Relaxed surfaces of Sc2BiSbO8 (Imm2)

Miller indices refer to the conventional cell with roughly a = 6.8 Å, b = 6.7 Å, c = 6.5 Å. A slab's termination, or an adsorbate's site, needn't be the most stable one. Unless it was free, the lattice is the bulk crystal's, which may come from another functional.

A (010) slab (4 Bi, 32 O, 4 Sb and 8 Sc atoms), relaxed in r2SCAN+rVV10:
48
Lattice="6.4722 0 0 0 6.7494 0 0 0 27.6412" pbc="T T F"
O 0.045 0 7.324
O 3.036 0 7.45
Sc 4.845 0 8.382
Sb 1.488 0 8.568
O 4.803 2.091 8.579
O 4.803 4.658 8.579
O 1.545 2.083 8.669
O 1.545 4.666 8.669
Bi 6.372 3.375 8.919
Sc 3.212 3.375 8.955
O 0.05 0 9.935
O 3.107 0 9.93
O 3.303 3.375 10.904
O 6.315 3.375 10.971
Bi 3.116 0 11.995
Sc 6.461 0 11.97
O 1.562 1.358 12.078
O 1.562 5.391 12.078
O 4.79 1.355 12.16
O 4.79 5.394 12.16
Sc 1.617 3.375 12.333
Sb 4.748 3.375 12.256
O 3.286 3.375 13.522
O 6.313 3.375 13.485
O 0.05 0 14.119
O 3.077 0 14.156
Sc 4.853 0 15.309
Sb 1.512 0 15.386
O 1.553 2.019 15.481
O 1.553 4.73 15.481
O 4.798 2.017 15.563
Bi 6.352 3.375 15.646
O 4.798 4.733 15.563
Sc 3.225 3.375 15.671
O 0.067 0 16.737
O 3.078 0 16.67
O 3.286 3.375 17.706
O 6.343 3.375 17.711
Bi 3.136 0 18.722
Sc 6.448 0 18.686
O 4.781 1.292 18.972
O 4.781 5.458 18.972
O 1.566 1.284 19.062
Sb 4.724 3.375 19.074
O 1.566 5.466 19.062
Sc 1.609 3.375 19.26
O 6.272 3.375 20.191
O 3.281 3.375 20.317

A (100) slab (4 Bi, 32 O, 4 Sb and 8 Sc atoms), relaxed in r2SCAN+rVV10:
48
Lattice="6.4722 0 0 0 6.7609 0 0 0 27.705" pbc="T T F"
O 1.55 0 7.296
O 4.746 0 7.452
Sc 6.459 0 8.511
Bi 3.096 0 8.567
O 0.062 2.134 8.689
O 3.062 2.178 8.702
O 0.062 4.627 8.689
O 3.062 4.583 8.702
Sc 4.845 3.38 8.935
Sb 1.52 3.38 8.998
O 1.595 0 10.02
O 4.785 0 10.088
O 1.54 3.38 10.937
O 4.826 3.38 10.869
Sc 1.634 0 12.009
Sb 4.741 0 12.042
O 3.28 1.312 12.144
O 3.28 5.449 12.144
O 6.331 1.267 12.158
O 6.331 5.494 12.158
Sc 3.223 3.38 12.303
Bi 6.348 3.38 12.308
O 1.545 3.38 13.592
O 4.789 3.38 13.6
O 1.553 0 14.105
O 4.781 0 14.113
Bi 3.112 0 15.397
Sc 6.459 0 15.402
O 3.095 2.113 15.547
O 3.095 4.647 15.547
O 0.044 2.069 15.561
O 0.044 4.692 15.561
Sb 1.504 3.38 15.663
Sc 4.87 3.38 15.696
O 1.59 0 16.836
O 4.776 0 16.768
O 1.549 3.38 17.617
O 4.831 3.38 17.685
Sb 4.757 0 18.707
Sc 1.609 0 18.77
O 3.298 1.247 19.016
O 6.298 1.203 19.003
O 3.298 5.514 19.016
O 6.298 5.558 19.003
Bi 6.332 3.38 19.138
Sc 3.222 3.38 19.194
O 1.51 3.38 20.253
O 4.786 3.38 20.409

A (130) slab (10 Bi, 80 O, 10 Sb and 20 Sc atoms), relaxed in r2SCAN+rVV10:
120
Lattice="6.4722 0 0 0 21.3472 0 0 0 25.588" pbc="T T F"
Sb 1.695 19.985 7.409
O 4.67 17.83 7.62
Bi 6.247 15.939 7.67
O 1.593 18.089 7.757
O 1.829 7.766 8.029
O 4.818 7.83 7.968
O 4.986 9.232 8.163
O 3.305 3.058 8.261
O 6.39 13.699 8.265
O 6.293 2.889 8.429
O 2.893 13.308 8.537
Sc 3.081 16.9 8.584
O 3.296 20.349 8.614
O 0.156 20.431 8.582
Bi 3.156 6.444 8.742
Sc 0.115 6.891 8.711
O 6.261 9.356 8.72
O 1.46 5.293 8.813
O 4.926 5.38 8.828
O 4.584 15.58 8.849
Sc 5.101 19.169 8.898
O 1.432 15.722 9.059
Sc 1.614 3.278 9.318
Sb 4.758 3.297 9.484
Sc 4.656 13.663 9.497
Sb 1.381 13.761 9.606
O 1.634 1.28 9.96
O 4.715 11.681 10.034
O 4.756 1.298 10.144
O 1.39 11.745 10.123
O 3.327 17.888 10.307
O 6.121 17.939 10.355
Bi 3.134 0.013 10.502
Sc 0.034 0.181 10.466
O 3.32 3.79 10.742
O 3.106 7.087 10.699
O 0.055 7.163 10.651
Bi 6.273 10.495 10.694
O 6.347 3.681 10.798
Sc 3.109 10.77 10.879
O 2.991 14.048 10.923
O 6.401 14.036 10.888
O 4.803 20.078 10.929
O 1.556 20.116 10.978
O 1.575 9.352 11.208
O 4.617 9.369 11.218
Sc 1.464 18.131 11.457
Sb 4.729 18.1 11.728
Sb 1.541 7.477 11.909
Sc 4.851 7.476 11.975
O 1.463 16.207 12.161
O 4.718 16.194 12.248
O 1.573 5.582 12.446
O 4.789 5.571 12.45
O 0.068 0.659 12.459
O 3.087 0.676 12.501
O 6.269 11.326 12.685
Sc 3.23 4.272 12.794
Bi 6.361 4.272 12.794
O 3.178 11.394 12.756
Bi 3.006 14.945 12.794
Sc 6.382 14.945 12.794
O 3.178 18.496 12.832
O 6.269 18.564 12.903
O 1.573 2.961 13.142
O 4.789 2.972 13.138
O 0.068 7.885 13.129
O 3.087 7.868 13.087
O 4.718 13.696 13.34
O 1.463 13.684 13.427
Sc 4.851 1.068 13.613
Sb 1.541 1.067 13.679
Sb 4.729 11.791 13.86
Sc 1.464 11.759 14.131
O 1.575 20.538 14.38
O 4.617 20.521 14.37
O 1.556 9.774 14.61
O 4.803 9.813 14.659
O 2.991 15.843 14.665
O 6.401 15.854 14.7
Sc 3.109 19.121 14.709
O 3.32 4.754 14.846
O 6.347 4.862 14.79
O 0.055 1.38 14.937
O 3.106 1.456 14.889
Bi 6.273 19.396 14.894
Sc 0.034 8.362 15.122
Bi 3.134 8.53 15.086
O 6.121 11.951 15.233
O 3.327 12.003 15.281
O 4.756 7.246 15.444
O 1.39 18.146 15.465
O 1.634 7.263 15.628
O 4.715 18.21 15.554
Sb 1.381 16.13 15.982
Sb 4.758 5.246 16.104
Sc 4.656 16.227 16.091
Sc 1.614 5.265 16.27
O 1.432 14.168 16.529
Sc 5.101 10.721 16.69
O 4.584 14.31 16.739
Bi 3.156 2.099 16.846
O 1.46 3.25 16.775
O 4.926 3.163 16.76
Sc 0.115 1.652 16.877
O 6.261 20.534 16.868
O 0.156 9.459 17.006
O 3.296 9.541 16.974
Sc 3.081 12.99 17.004
O 2.893 16.582 17.051
O 6.293 5.654 17.159
O 3.305 5.486 17.327
O 6.39 16.191 17.323
O 4.986 20.658 17.425
O 4.818 0.713 17.62
O 1.829 0.777 17.559
O 1.593 11.801 17.831
Bi 6.247 13.952 17.918
O 4.67 12.06 17.968
Sb 1.695 9.906 18.179

A (110) slab (3 Bi, 24 O, 3 Sb and 6 Sc atoms), relaxed in r2SCAN+rVV10 with the first 15 atoms held:
36
Lattice="5.7696 0 0 -2.1394 5.3583 0 0 0 28.7086" pbc="T T F"
O 0.168 1.936 11.705
O 1.965 4.589 11.705
O -0.946 4.495 12.227
O 3.151 1.962 12.262
Sb -1.002 2.772 13.145
Sc 0.745 5.35 13.145
O 4.615 0.97 14.028
O 0.577 3.463 14.063
O 1.725 0.843 14.585
O 3.557 3.549 14.585
Bi 0.073 0.093 15.533
Sc 1.829 2.686 15.533
O 0.157 1.906 16.482
O 1.99 4.61 16.481
O 3.015 1.811 17.003
O 3.132 1.735 7.391
O -0.573 4.544 7.411
Sc 4.613 2.769 8.275
Sb 2.878 0.136 8.414
O 4.616 0.673 9.162
O 0.772 3.559 9.194
O 3.615 3.476 9.822
O 1.765 0.831 9.878
Sc -0.005 0.013 10.761
Bi 1.888 2.779 10.759
O -0.815 4.617 17.034
Sb 2.948 0.08 17.914
Sc 4.699 2.667 17.921
O 4.583 0.733 18.806
O 0.714 3.612 18.755
O 1.831 0.796 19.372
O 3.681 3.399 19.544
Sc 5.707 0.085 20.319
Bi 1.845 2.805 20.318
O 0.418 1.804 21.297
O 2.14 4.502 21.371

A (010) slab (6 Bi, 48 O, 6 Sb and 12 Sc atoms), relaxed in r2SCAN+rVV10 with the first 24 atoms held:
72
Lattice="6.4722 0 0 0 6.7494 0 0 0 34.402" pbc="T T F"
O 0.046 0 14.211
O 3.08 0 14.261
Sb 1.503 0 15.511
Sc 4.862 0 15.511
O 1.539 2.035 15.511
O 4.806 2.034 15.511
Sc 3.223 3.375 15.511
Bi 6.354 3.375 15.511
O 1.539 4.714 15.511
O 4.806 4.715 15.511
O 0.046 0 16.811
O 3.08 0 16.76
O 3.282 3.375 17.591
O 6.317 3.375 17.642
Bi 3.118 0 18.891
Sc 6.459 0 18.891
O 1.57 1.34 18.891
O 4.775 1.339 18.891
Sc 1.626 3.375 18.891
Sb 4.739 3.375 18.891
O 1.57 5.409 18.891
O 4.775 5.41 18.891
O 6.317 3.375 20.141
O 3.282 3.375 20.191
O 0.05 0 7.394
O 3.039 0 7.523
Sc 4.852 0 8.456
O 4.796 2.092 8.534
O 4.796 4.657 8.534
Sb 1.49 0 8.644
O 1.543 2.084 8.674
O 1.543 4.666 8.674
Sc 3.209 3.375 8.89
Bi 6.367 3.375 8.857
O 0.048 0 10.004
O 3.099 0 10.011
O 3.301 3.375 10.842
O 6.302 3.375 10.908
Bi 3.113 0 12.093
Sc 6.456 0 12.072
O 1.556 1.356 12.128
O 1.556 5.394 12.128
O 4.787 1.365 12.157
Sc 1.611 3.375 12.209
Sb 4.744 3.375 12.187
O 4.787 5.384 12.157
O 3.268 3.375 13.443
O 6.324 3.375 13.399
O 0.032 0 20.959
O 3.088 0 21.003
Sb 1.508 0 22.215
Sc 4.847 0 22.193
O 1.551 2.01 22.245
O 1.551 4.74 22.245
O 4.792 2.019 22.274
Sc 3.22 3.375 22.33
Bi 6.349 3.375 22.309
O 4.792 4.73 22.274
O 3.066 0 23.494
O 0.065 0 23.56
O 3.284 3.375 24.398
O 6.335 3.375 24.391
Bi 3.131 0 25.545
Sc 6.445 0 25.512
O 4.779 1.291 25.728
O 4.779 5.458 25.728
Sb 4.727 3.375 25.758
O 1.56 1.282 25.868
Sc 1.616 3.375 25.946
O 1.56 5.467 25.868
O 6.276 3.375 26.879
O 3.286 3.375 27.008
